Relaxed surfaces of COsAc4I2 (P-3m1)

Miller indices refer to the conventional cell with roughly a = 4.3 Å, c = 16.6 Å. A slab's termination, or an adsorbate's site, needn't be the most stable one. Unless it was free, the lattice is the bulk crystal's, which may come from another functional.

A (0001) slab (4 Ac, 1 C, 2 I and 1 Os atoms), relaxed in r2SCAN with the first 3 atoms held:
8
Lattice="4.2645 0 0 -2.1322 3.6932 0 0 0 29.8819" pbc="T T F"
I 0 2.462 13.992
Ac 2.132 1.231 16.529
C 0 0 17.987
Ac 0 2.462 7.932
Os 0 0 9.457
Ac 2.132 1.231 11.074
Ac 0 2.462 19.531
I 2.132 1.231 21.857
